Relaxed structures: Fm-3m Pt(111) on P63/mmc TaS2(0001)

13 cells of Pt(111) on 9 of TaS2(0001), with [4-1-3] along [11-20]; the film is strained by −0.7% and −0.7% in the plane and +1.1% along its normal. The learned potential PET-MAD placed the film on the substrate, for up to three pairs of terminations. DFT then relaxed up to 6 Å on each side of the interface, with the rest of the substrate held and the rest of the film rigid, and the same atoms of each slab alone.

The interface (Pt78S36Ta18), relaxed in r2SCAN+rVV10:
132
Lattice="9.9658 0 0 -4.9829 8.6307 0 0 0 36" pbc="T T F"
S -0.005 1.924 6.551
S 3.317 1.924 6.551
S 6.639 1.924 6.551
S -1.666 4.801 6.551
S 1.656 4.801 6.551
S 4.978 4.801 6.551
S -3.327 7.677 6.551
S -0.005 7.677 6.551
S 3.317 7.677 6.551
Ta -0.003 0.008 8.11
Ta 3.319 0.008 8.11
Ta 6.641 0.008 8.11
Ta -1.664 2.885 8.11
Ta 1.658 2.885 8.11
Ta 4.98 2.885 8.11
Ta -3.325 5.761 8.11
Ta -0.003 5.761 8.11
Ta 3.319 5.761 8.11
S -0.001 1.929 9.656
S 3.321 1.929 9.656
S 6.643 1.929 9.656
S -1.662 4.806 9.656
S 1.66 4.806 9.656
S 4.982 4.806 9.656
S -3.323 7.683 9.656
S -0.001 7.683 9.656
S 3.321 7.683 9.656
S 1.647 6.729 12.54
S 1.644 0.977 12.568
S 4.909 0.989 12.601
S 8.296 1.009 12.596
S 0.002 3.804 12.597
S 3.347 3.829 12.609
S -1.724 6.713 12.598
S 5.006 6.766 12.601
S 6.624 3.852 12.656
Ta 3.244 0.003 14.133
Ta 6.592 0.048 14.057
Ta 0.002 0.063 14.133
Ta 1.68 2.853 14.13
Ta -0.035 5.741 14.052
Ta 3.342 5.79 14.059
Ta 4.989 2.885 14.207
Ta 8.282 2.899 14.181
Ta 6.617 5.756 14.203
S 1.634 6.732 15.547
S 4.912 0.868 15.677
S 8.196 0.962 15.668
S 0.087 3.874 15.66
S 3.335 3.942 15.669
S -1.63 6.661 15.676
S 4.891 6.819 15.684
S 1.636 0.985 15.757
S 6.649 3.848 15.795
Pt 1.597 6.745 17.802
Pt 4.789 0.23 17.894
Pt 7.536 0.75 17.882
Pt 0.652 4.114 17.886
Pt 3.381 4.61 17.885
Pt -1.13 6.24 17.9
Pt 4.315 7.261 17.898
Pt 0.129 1.447 18.111
Pt 2.737 2.029 18.126
Pt 5.426 2.826 18.111
Pt -1.934 3.425 18.058
Pt 6.221 5.403 18.125
Pt -3.036 8.093 18.146
Pt 1.991 5.192 20.154
Pt 0.129 7.212 20.156
Pt 2.823 7.822 20.156
Pt 5.924 1.2 20.265
Pt 8.554 1.885 20.335
Pt -0.68 4.578 20.263
Pt 4.668 5.826 20.298
Pt 3.219 0.548 20.377
Pt 1.247 2.575 20.371
Pt 3.934 3.202 20.355
Pt 6.622 3.876 20.419
Pt -2.574 6.541 20.368
Pt -4.505 8.502 20.391
Pt 0.531 5.657 22.514
Pt 3.182 6.308 22.523
Pt 1.3 8.281 22.511
Pt 8.938 0.315 22.579
Pt 1.68 1.002 22.621
Pt 4.384 1.661 22.6
Pt 7.049 2.302 22.597
Pt -0.247 3.005 22.6
Pt 2.432 3.678 22.574
Pt 5.112 4.325 22.609
Pt -2.139 4.989 22.603
Pt 5.877 6.961 22.611
Pt -1.362 7.636 22.581
Pt 4.779 0.109 24.848
Pt 7.462 0.773 24.848
Pt 0.179 1.436 24.848
Pt 2.862 2.1 24.848
Pt 5.545 2.764 24.848
Pt -1.738 3.428 24.848
Pt 0.946 4.092 24.848
Pt 3.629 4.756 24.848
Pt 6.312 5.42 24.848
Pt -0.971 6.084 24.848
Pt 1.712 6.748 24.848
Pt 4.395 7.412 24.848
Pt -2.888 8.075 24.848
Pt 3.246 0.55 27.122
Pt 5.929 1.214 27.122
Pt 8.613 1.878 27.122
Pt 1.33 2.542 27.122
Pt 4.013 3.206 27.122
Pt 6.696 3.87 27.122
Pt -0.587 4.534 27.122
Pt 2.096 5.198 27.122
Pt 4.78 5.861 27.122
Pt -2.503 6.525 27.122
Pt 0.18 7.189 27.122
Pt 2.863 7.853 27.122
Pt -4.42 8.517 27.122
Pt 8.993 0.329 29.434
Pt 1.71 0.993 29.434
Pt 4.393 1.657 29.434
Pt 7.076 2.321 29.434
Pt -0.206 2.985 29.434
Pt 2.477 3.648 29.434
Pt 5.16 4.312 29.434
Pt -2.123 4.976 29.434
Pt 0.56 5.64 29.434
Pt 3.243 6.304 29.434
Pt 5.926 6.968 29.434
Pt -1.356 7.632 29.434
Pt 1.327 8.296 29.434

The strained slab of Fm-3m Pt(111) alone (Pt78), relaxed in r2SCAN+rVV10:
78
Lattice="9.9658 0 0 -4.9829 8.6307 0 0 0 25.6" pbc="T T F"
Pt 4.699 0.119 7.078
Pt 7.382 0.783 7.078
Pt 0.099 1.447 7.078
Pt 2.783 2.111 7.078
Pt 5.466 2.775 7.078
Pt -1.817 3.439 7.078
Pt 0.866 4.103 7.078
Pt 3.549 4.767 7.078
Pt 6.232 5.431 7.078
Pt -1.05 6.094 7.078
Pt 1.633 6.758 7.078
Pt 4.316 7.422 7.078
Pt -2.967 8.086 7.078
Pt 3.168 0.559 9.391
Pt 5.851 1.223 9.391
Pt 8.534 1.887 9.391
Pt 1.251 2.551 9.391
Pt 3.934 3.215 9.391
Pt 6.617 3.879 9.391
Pt -0.665 4.543 9.391
Pt 2.018 5.207 9.391
Pt 4.701 5.871 9.391
Pt -2.582 6.535 9.391
Pt 0.101 7.198 9.391
Pt 2.784 7.862 9.391
Pt -4.498 8.526 9.391
Pt 8.918 0.339 11.664
Pt 1.636 1.003 11.664
Pt 4.319 1.667 11.664
Pt 7.002 2.331 11.664
Pt -0.281 2.995 11.664
Pt 2.402 3.658 11.664
Pt 5.085 4.322 11.664
Pt -2.197 4.986 11.664
Pt 0.486 5.65 11.664
Pt 3.169 6.314 11.664
Pt 5.852 6.978 11.664
Pt -1.431 7.642 11.664
Pt 1.252 8.306 11.664
Pt 4.706 0.118 13.936
Pt 7.389 0.782 13.936
Pt 0.106 1.446 13.936
Pt 2.789 2.11 13.936
Pt 5.472 2.774 13.936
Pt -1.81 3.438 13.936
Pt 0.873 4.102 13.936
Pt 3.556 4.766 13.936
Pt 6.239 5.43 13.936
Pt -1.044 6.094 13.936
Pt 1.639 6.757 13.936
Pt 4.322 7.421 13.936
Pt -2.96 8.085 13.936
Pt 3.174 0.56 16.209
Pt 5.857 1.224 16.209
Pt 8.54 1.888 16.209
Pt 1.257 2.552 16.209
Pt 3.94 3.216 16.209
Pt 6.623 3.88 16.209
Pt -0.659 4.543 16.209
Pt 2.024 5.207 16.209
Pt 4.707 5.871 16.209
Pt -2.576 6.535 16.209
Pt 0.107 7.199 16.209
Pt 2.79 7.863 16.209
Pt -4.492 8.527 16.209
Pt 8.92 0.339 18.522
Pt 1.637 1.003 18.522
Pt 4.321 1.667 18.522
Pt 7.004 2.33 18.522
Pt -0.279 2.994 18.522
Pt 2.404 3.658 18.522
Pt 5.087 4.322 18.522
Pt -2.196 4.986 18.522
Pt 0.488 5.65 18.522
Pt 3.171 6.314 18.522
Pt 5.854 6.978 18.522
Pt -1.429 7.642 18.522
Pt 1.254 8.306 18.522
